Relaxed structures from a DFT study of WCl5 adsorbed on hydroxylated monoclinic HfO2(-111), with 2.3 terminal OH, 2.3 bridging OH and 2.3 H2O per nm²

They can include metastable forms and reference structures, such as a clean host or a free molecule. Learned potentials proposed many of the starting structures, and made any amorphous part.

A slab (Cl5H24Hf36O84W, net moment 1 μB), relaxed in r2SCAN+rVV10 with the first 54 atoms held:
150
Lattice="11.8704 0 0 -4.9449 11.0328 0 0 0 32" pbc="T T F"
H 5.781 0.335 5.001
H 0.175 4.016 5.002
H 6.436 7.677 5
H 2.74 1.61 5.149
H 3.403 8.965 5.148
O 3.085 2.509 5.249
H 2.27 3.106 5.204
H 9.008 5.277 5.155
O -2.521 6.178 5.25
H 8.532 6.772 5.204
O 3.746 9.864 5.249
H 2.93 10.46 5.204
O 6.57 0.337 5.549
O 7.226 7.679 5.548
O 0.965 4.016 5.55
H 7.351 2.435 5.778
H 1.745 6.111 5.779
H -3.86 9.795 5.774
O 7.866 3.129 6.224
O 2.26 6.805 6.224
O -3.345 10.486 6.223
O 10.631 0.476 6.784
O 5.026 4.154 6.785
O -0.58 7.831 6.784
O 4.208 0.469 6.934
O -1.397 4.146 6.936
O 4.867 7.824 6.936
Hf 9.511 2.274 7.338
Hf 3.906 5.952 7.338
Hf -1.699 9.63 7.337
Hf 3.778 2.548 7.42
Hf -1.828 6.225 7.42
Hf 4.438 9.903 7.42
O 8.237 0.675 7.487
O 2.632 4.353 7.487
O -2.974 8.031 7.483
Hf 6.253 0.118 7.598
O 1.75 1.951 7.561
Hf 0.649 3.796 7.598
O 8.016 5.628 7.565
Hf 6.913 7.473 7.598
O 2.41 9.307 7.561
Hf 0.501 0.396 7.899
Hf 6.766 4.074 7.9
Hf 1.161 7.751 7.899
O 5.815 2.093 8.199
O 0.21 5.771 8.199
O 6.476 9.449 8.198
O -0.583 2.231 8.48
O 5.682 5.909 8.48
O 0.077 9.586 8.479
O 8.479 3.11 8.806
O 2.873 6.789 8.806
O -2.731 10.466 8.805
O 3.739 2.844 9.449
O -1.868 6.524 9.456
O 4.402 10.21 9.466
O 6.613 0.156 9.848
O 1.015 3.829 9.833
O 7.287 7.541 9.847
O 0.209 0.28 10.027
O 6.468 3.975 10.02
O 0.86 7.657 10.022
Hf -0.131 5.659 10.342
Hf 5.465 1.996 10.358
Hf 6.108 9.356 10.357
O 4.202 0.41 10.609
Hf -0.268 2.283 10.616
O -1.397 4.085 10.594
Hf 5.998 5.98 10.615
O 4.859 7.773 10.562
Hf 0.392 9.653 10.658
O 9.648 1.671 10.811
Hf 8.509 3.482 10.805
O 4.052 5.369 10.837
Hf 2.899 7.181 10.808
O -1.578 9.035 10.832
Hf -2.685 10.843 10.817
Hf 2.793 3.784 11.022
Hf -2.811 7.439 11.035
Hf 8.382 0.101 11.055
O 1.776 1.789 11.4
O 8.034 5.487 11.388
O 2.42 9.172 11.399
O 1.63 5.631 11.543
O 7.234 1.936 11.557
O -3.991 9.302 11.635
O 4.499 2.904 11.92
O -1.088 6.576 11.916
O 5.174 10.244 11.969
O -0.26 2.616 12.62
O 6.053 6.442 12.613
O 0.39 9.992 12.681
O 8.835 3.53 12.918
O 3.232 7.245 12.927
O -2.345 10.873 13.005
O 2.424 3.711 13.131
O 8.033 0.012 13.198
O -3.13 7.366 13.193
Hf 1.478 1.72 13.522
Hf 7.74 5.382 13.512
Hf 2.119 9.059 13.54
O 6.461 3.855 13.701
Hf -3.656 9.335 13.735
Hf 7.614 2.009 13.802
O 0.014 5.035 13.842
Hf 2.005 5.646 13.778
O 0.246 0.129 13.893
O 5.65 1.458 13.948
Hf 4.476 3.313 13.947
Hf -1.091 6.768 13.942
O 0.902 7.451 13.881
Hf 5.115 10.595 13.998
Hf -1.286 3.462 14.101
Hf 4.993 7.188 14.107
O 6.324 8.797 14.081
Hf -0.57 11.002 14.206
O 9.657 1.588 14.434
O 4.033 5.344 14.419
O 3.226 1.763 14.544
O -1.539 8.873 14.527
O 9.483 5.254 14.587
O 3.899 8.972 14.627
O 1.102 10.009 15.145
O 0.383 2.662 15.161
O 6.644 6.271 15.152
H -1.537 8.874 15.496
H 0.902 3.337 15.637
O 7.502 2.509 15.788
O 1.689 5.244 15.795
H 7.145 6.736 15.833
O 5.075 3.22 16.115
O -0.536 6.579 16.129
H 1.052 9.698 16.061
H 6.063 2.967 16.156
H 0.333 6.075 16.174
O 5.609 10.782 16.223
O -1.299 10.886 16.22
H 11.028 0.587 16.351
H 8.083 2.111 16.439
H 2.456 5.247 16.375
Cl -3.661 9.051 16.47
H 6.235 10.112 16.556
H 4.606 2.59 16.678
H -0.476 7.298 16.79
Cl 1.38 1.223 17.789
W -1.876 10.658 17.872
Cl -0.128 8.937 18.038
Cl 4.442 1.069 18.971
Cl -2.902 9.55 19.611

A slab (Cl5H24Hf36O84W, net moment 1 μB), relaxed in r2SCAN+rVV10 with the first 54 atoms held:
150
Lattice="11.8704 0 0 -4.9449 11.0328 0 0 0 32" pbc="T T F"
H 5.781 0.335 5.001
H 0.175 4.016 5.002
H 6.436 7.677 5
H 2.74 1.61 5.149
H 3.403 8.965 5.148
O 3.085 2.509 5.249
H 2.27 3.106 5.204
H 9.008 5.277 5.155
O -2.521 6.178 5.25
H 8.532 6.772 5.204
O 3.746 9.864 5.249
H 2.93 10.46 5.204
O 6.57 0.337 5.549
O 7.226 7.679 5.548
O 0.965 4.016 5.55
H 7.351 2.435 5.778
H 1.745 6.111 5.779
H -3.86 9.795 5.774
O 7.866 3.129 6.224
O 2.26 6.805 6.224
O -3.345 10.486 6.223
O 10.631 0.476 6.784
O 5.026 4.154 6.785
O -0.58 7.831 6.784
O 4.208 0.469 6.934
O -1.397 4.146 6.936
O 4.867 7.824 6.936
Hf 9.511 2.274 7.338
Hf 3.906 5.952 7.338
Hf -1.699 9.63 7.337
Hf 3.778 2.548 7.42
Hf -1.828 6.225 7.42
Hf 4.438 9.903 7.42
O 8.237 0.675 7.487
O 2.632 4.353 7.487
O -2.974 8.031 7.483
Hf 6.253 0.118 7.598
O 1.75 1.951 7.561
Hf 0.649 3.796 7.598
O 8.016 5.628 7.565
Hf 6.913 7.473 7.598
O 2.41 9.307 7.561
Hf 0.501 0.396 7.899
Hf 6.766 4.074 7.9
Hf 1.161 7.751 7.899
O 5.815 2.093 8.199
O 0.21 5.771 8.199
O 6.476 9.449 8.198
O -0.583 2.231 8.48
O 5.682 5.909 8.48
O 0.077 9.586 8.479
O 8.479 3.11 8.806
O 2.873 6.789 8.806
O -2.731 10.466 8.805
O 3.739 2.845 9.457
O -1.873 6.517 9.457
O 4.393 10.191 9.457
O 6.624 0.146 9.839
O 1.013 3.858 9.847
O 7.269 7.505 9.839
O 0.204 0.3 10.025
O 6.469 3.968 10.021
O 0.871 7.641 10.023
Hf 5.473 1.984 10.348
Hf -0.153 5.675 10.361
Hf 6.12 9.354 10.357
O 4.215 0.409 10.602
Hf -0.272 2.308 10.647
O -1.405 4.095 10.604
Hf 6 5.963 10.619
O 4.868 7.766 10.64
Hf 0.397 9.636 10.616
O 9.648 1.681 10.822
Hf 8.512 3.48 10.823
O 4.03 5.358 10.796
Hf 2.909 7.155 10.819
O -1.565 9.038 10.791
Hf -2.699 10.847 10.795
Hf 8.394 0.095 11.041
Hf 2.793 3.777 11.035
Hf -2.817 7.458 11.031
O 1.772 1.829 11.374
O 8.02 5.475 11.411
O 2.446 9.133 11.425
O -3.971 9.29 11.543
O 7.237 1.937 11.565
O 1.608 5.62 11.613
O 4.524 2.916 11.916
O -1.09 6.623 11.934
O 5.172 10.287 11.926
O 5.951 6.252 12.649
O 0.42 9.947 12.623
O -0.247 2.685 12.668
O -2.365 10.901 12.896
O 8.843 3.523 12.973
O 3.216 7.152 12.995
O 2.517 3.718 13.209
O -3.201 7.353 13.168
O 3.095 11.03 13.181
Hf 1.486 1.687 13.486
Hf 7.724 5.359 13.531
Hf 2.134 9.044 13.559
O 0.242 0.118 13.762
O 5.622 1.381 13.817
Hf 7.622 1.958 13.809
Hf 1.896 5.643 13.799
O 6.277 8.789 13.841
Hf -3.598 9.338 13.757
Hf 4.517 3.112 13.949
O 6.492 3.79 13.916
O -0.024 5.112 13.909
Hf -1.186 6.928 13.979
O 0.879 7.483 14.009
Hf 5.138 10.619 13.962
Hf 5.045 7.272 14.092
Hf -0.609 10.826 14.08
Hf -1.256 3.503 14.245
O -1.571 8.995 14.379
O 9.636 1.605 14.497
O 3.238 1.573 14.596
O 9.458 5.311 14.59
O 3.899 9.005 14.61
O 4.041 5.335 14.698
O 0.447 2.511 15.085
O 6.654 6.394 15.167
O 1.066 10.051 15.167
H 7.183 7.054 15.649
H 1.571 10.743 15.632
H 4.124 5.208 15.662
O 7.243 1.673 15.835
O -3.918 9.086 15.793
O 1.732 5.244 15.894
H 0.854 2.644 15.957
O 5.072 3.079 16.125
O 5.831 10.553 16.112
H 5.928 2.551 16.22
O -1.285 7.051 16.197
H 6.663 9.98 16.169
H 11.047 0.411 16.37
H 7.998 1.698 16.43
H -3.146 8.991 16.36
H -1.384 6.155 16.589
H -0.539 7.452 16.696
H 4.413 2.777 16.772
Cl -0.848 4.217 17.066
Cl 2.236 2.726 17.591
W 1.612 5.054 17.653
Cl 1.112 7.362 17.936
Cl 3.826 5.572 18.078
Cl 0.883 4.707 19.817

A slab (Cl5H24Hf36O84W, net moment 1 μB), relaxed in r2SCAN+rVV10 with the first 54 atoms held:
150
Lattice="11.8704 0 0 -4.9449 11.0328 0 0 0 32" pbc="T T F"
H 5.781 0.335 5.001
H 0.175 4.016 5.002
H 6.436 7.677 5
H 2.74 1.61 5.149
H 3.403 8.965 5.148
O 3.085 2.509 5.249
H 2.27 3.106 5.204
H 9.008 5.277 5.155
O -2.521 6.178 5.25
H 8.532 6.772 5.204
O 3.746 9.864 5.249
H 2.93 10.46 5.204
O 6.57 0.337 5.549
O 7.226 7.679 5.548
O 0.965 4.016 5.55
H 7.351 2.435 5.778
H 1.745 6.111 5.779
H -3.86 9.795 5.774
O 7.866 3.129 6.224
O 2.26 6.805 6.224
O -3.345 10.486 6.223
O 10.631 0.476 6.784
O 5.026 4.154 6.785
O -0.58 7.831 6.784
O 4.208 0.469 6.934
O -1.397 4.146 6.936
O 4.867 7.824 6.936
Hf 9.511 2.274 7.338
Hf 3.906 5.952 7.338
Hf -1.699 9.63 7.337
Hf 3.778 2.548 7.42
Hf -1.828 6.225 7.42
Hf 4.438 9.903 7.42
O 8.237 0.675 7.487
O 2.632 4.353 7.487
O -2.974 8.031 7.483
Hf 6.253 0.118 7.598
O 1.75 1.951 7.561
Hf 0.649 3.796 7.598
O 8.016 5.628 7.565
Hf 6.913 7.473 7.598
O 2.41 9.307 7.561
Hf 0.501 0.396 7.899
Hf 6.766 4.074 7.9
Hf 1.161 7.751 7.899
O 5.815 2.093 8.199
O 0.21 5.771 8.199
O 6.476 9.449 8.198
O -0.583 2.231 8.48
O 5.682 5.909 8.48
O 0.077 9.586 8.479
O 8.479 3.11 8.806
O 2.873 6.789 8.806
O -2.731 10.466 8.805
O 3.743 2.862 9.455
O -1.86 6.544 9.458
O 4.406 10.212 9.45
O 6.628 0.153 9.831
O 1.023 3.862 9.841
O 7.275 7.517 9.847
O 0.206 0.301 10.021
O 6.464 3.979 10.025
O 0.868 7.642 10.027
Hf 5.475 1.987 10.342
Hf -0.151 5.675 10.351
Hf 6.128 9.353 10.355
O -1.409 4.091 10.541
O 4.206 0.412 10.561
Hf -0.265 2.306 10.617
O 4.861 7.767 10.588
Hf 0.398 9.645 10.615
Hf 5.993 5.985 10.662
Hf 8.507 3.501 10.805
Hf 2.918 7.168 10.819
O -1.554 9.035 10.837
Hf -2.697 10.854 10.801
O 9.665 1.687 10.854
O 4.037 5.363 10.851
Hf 8.401 0.102 11.027
Hf 2.79 3.773 11.037
Hf -2.823 7.459 11.04
O 1.772 1.827 11.381
O 8.015 5.498 11.392
O 2.448 9.148 11.397
O 7.241 1.946 11.546
O 1.616 5.631 11.612
O -3.97 9.3 11.554
O 4.507 2.886 11.921
O 5.156 10.232 11.927
O -1.124 6.524 11.952
O -0.186 2.804 12.615
O 0.45 10.056 12.603
O 5.994 6.374 12.698
O 8.862 3.567 12.919
O -2.351 10.939 12.907
O 3.277 7.21 13.02
O 8.053 0.03 13.156
O 2.479 3.717 13.202
O -3.181 7.377 13.186
Hf 1.492 1.725 13.509
Hf 7.745 5.391 13.517
Hf 2.152 9.08 13.517
O 0.208 0.19 13.607
O 0.851 7.526 13.735
Hf 7.628 1.981 13.772
O 6.514 3.793 13.81
Hf 1.946 5.694 13.754
Hf -3.578 9.388 13.767
O 5.646 1.386 13.875
Hf 4.527 3.125 13.941
Hf -1.155 6.939 13.969
O 6.323 8.831 14.039
Hf 5.148 10.652 13.951
Hf -1.257 3.528 14.11
O 0.067 5.133 14.134
Hf -0.604 10.848 14.085
Hf 5.046 7.319 14.257
O -1.536 8.977 14.328
O 9.659 1.669 14.429
O 3.247 1.609 14.611
O 4.038 5.222 14.57
O -2.37 5.295 14.619
O 3.896 9.086 14.593
O 6.746 6.317 15.134
O 0.356 2.543 15.182
O 1.04 9.986 15.166
H 4.099 5.172 15.54
O -3.623 9.923 15.749
H 1.565 10.611 15.692
O 7.337 1.705 15.817
H 0.898 2.972 15.868
O 1.915 6.186 15.859
H 6.754 6.011 16.045
H 11.045 0.763 16.136
O 5.272 3.177 16.079
H 6.81 10.41 16.117
O 5.896 10.852 16.061
H 6.09 2.587 16.175
O -0.964 7.242 16.184
H 8.115 1.695 16.38
H -0.356 7.959 16.43
H -3.042 9.495 16.383
H 4.636 3.026 16.795
H -0.786 6.525 16.826
Cl 4.498 7.029 16.911
Cl 2.608 3.726 17.252
W 2.173 6.137 17.604
Cl 1.546 8.332 18.036
Cl 0.08 5.37 18.321
Cl 3.242 5.874 19.631

A slab (Cl5H24Hf36O84W, net moment 1 μB), relaxed in r2SCAN+rVV10 with the first 54 atoms held:
150
Lattice="11.8704 0 0 -4.9449 11.0328 0 0 0 32" pbc="T T F"
H 5.781 0.335 5.001
H 0.175 4.016 5.002
H 6.436 7.677 5
H 2.74 1.61 5.149
H 3.403 8.965 5.148
O 3.085 2.509 5.249
H 2.27 3.106 5.204
H 9.008 5.277 5.155
O -2.521 6.178 5.25
H 8.532 6.772 5.204
O 3.746 9.864 5.249
H 2.93 10.46 5.204
O 6.57 0.337 5.549
O 7.226 7.679 5.548
O 0.965 4.016 5.55
H 7.351 2.435 5.778
H 1.745 6.111 5.779
H -3.86 9.795 5.774
O 7.866 3.129 6.224
O 2.26 6.805 6.224
O -3.345 10.486 6.223
O 10.631 0.476 6.784
O 5.026 4.154 6.785
O -0.58 7.831 6.784
O 4.208 0.469 6.934
O -1.397 4.146 6.936
O 4.867 7.824 6.936
Hf 9.511 2.274 7.338
Hf 3.906 5.952 7.338
Hf -1.699 9.63 7.337
Hf 3.778 2.548 7.42
Hf -1.828 6.225 7.42
Hf 4.438 9.903 7.42
O 8.237 0.675 7.487
O 2.632 4.353 7.487
O -2.974 8.031 7.483
Hf 6.253 0.118 7.598
O 1.75 1.951 7.561
Hf 0.649 3.796 7.598
O 8.016 5.628 7.565
Hf 6.913 7.473 7.598
O 2.41 9.307 7.561
Hf 0.501 0.396 7.899
Hf 6.766 4.074 7.9
Hf 1.161 7.751 7.899
O 5.815 2.093 8.199
O 0.21 5.771 8.199
O 6.476 9.449 8.198
O -0.583 2.231 8.48
O 5.682 5.909 8.48
O 0.077 9.586 8.479
O 8.479 3.11 8.806
O 2.873 6.789 8.806
O -2.731 10.466 8.805
O 3.74 2.848 9.447
O -1.866 6.529 9.455
O 4.402 10.21 9.466
O 6.615 0.156 9.846
O 1.016 3.829 9.834
O 7.287 7.541 9.846
O 0.21 0.281 10.027
O 6.468 3.975 10.02
O 0.86 7.659 10.023
Hf -0.132 5.661 10.343
Hf 5.466 1.996 10.354
Hf 6.11 9.356 10.357
O 4.2 0.411 10.599
Hf -0.268 2.284 10.618
O -1.397 4.085 10.588
Hf 5.998 5.98 10.614
O 4.857 7.774 10.561
Hf 0.391 9.657 10.661
O 9.648 1.672 10.812
Hf 8.509 3.483 10.804
O 4.053 5.369 10.842
Hf 2.897 7.182 10.807
O -1.574 9.037 10.841
Hf -2.685 10.845 10.819
Hf 2.792 3.784 11.021
Hf -2.812 7.443 11.035
Hf 8.383 0.1 11.053
O 1.777 1.79 11.402
O 8.038 5.491 11.382
O 2.416 9.173 11.402
O 1.628 5.632 11.544
O 7.234 1.933 11.556
O -3.988 9.303 11.631
O 4.495 2.891 11.916
O -1.092 6.575 11.917
O 5.173 10.245 11.967
O -0.254 2.622 12.622
O 6.059 6.451 12.608
O 0.398 10.027 12.686
O 8.852 3.534 12.911
O 3.231 7.243 12.926
O -2.342 10.878 13.011
O 2.431 3.718 13.133
O 8.032 0.018 13.196
O -3.133 7.367 13.196
Hf 1.481 1.72 13.524
Hf 7.743 5.383 13.499
Hf 2.113 9.068 13.542
O 6.468 3.861 13.621
Hf -3.652 9.338 13.741
Hf 7.621 2.015 13.79
O 0.014 5.039 13.845
Hf 2.002 5.649 13.781
O 0.248 0.129 13.891
Hf 4.477 3.312 13.937
Hf -1.095 6.772 13.944
O 0.899 7.456 13.87
O 5.654 1.487 14.014
Hf 5.116 10.597 13.995
Hf -1.282 3.465 14.105
Hf 4.987 7.199 14.091
O 6.321 8.791 14.068
Hf -0.57 11.013 14.23
O 9.662 1.587 14.426
O 4.034 5.352 14.44
O 3.231 1.769 14.545
O -1.528 8.883 14.516
O 9.482 5.255 14.588
O 3.895 8.978 14.623
O 1.103 10.01 15.15
O 0.386 2.656 15.166
O 6.609 6.235 15.178
H -1.538 8.881 15.485
H 0.907 3.321 15.653
O 7.541 2.556 15.768
O 1.674 5.26 15.798
H 7.138 6.776 15.782
H 6.112 3.037 16.12
O 5.19 3.47 16.061
O -0.541 6.594 16.127
H 1.061 9.709 16.07
H 5.372 4.413 16.181
H 0.323 6.079 16.17
O 5.623 10.771 16.218
O -1.302 10.872 16.238
H 11.037 0.577 16.356
H 8.118 2.15 16.419
H 2.423 5.252 16.399
Cl -3.676 8.986 16.417
H 6.256 10.101 16.538
H -0.46 7.319 16.781
Cl 1.386 1.161 17.837
W -1.826 10.645 17.907
Cl -0.048 8.944 18.028
Cl 4.442 1.01 19.073
Cl -2.876 9.437 19.561
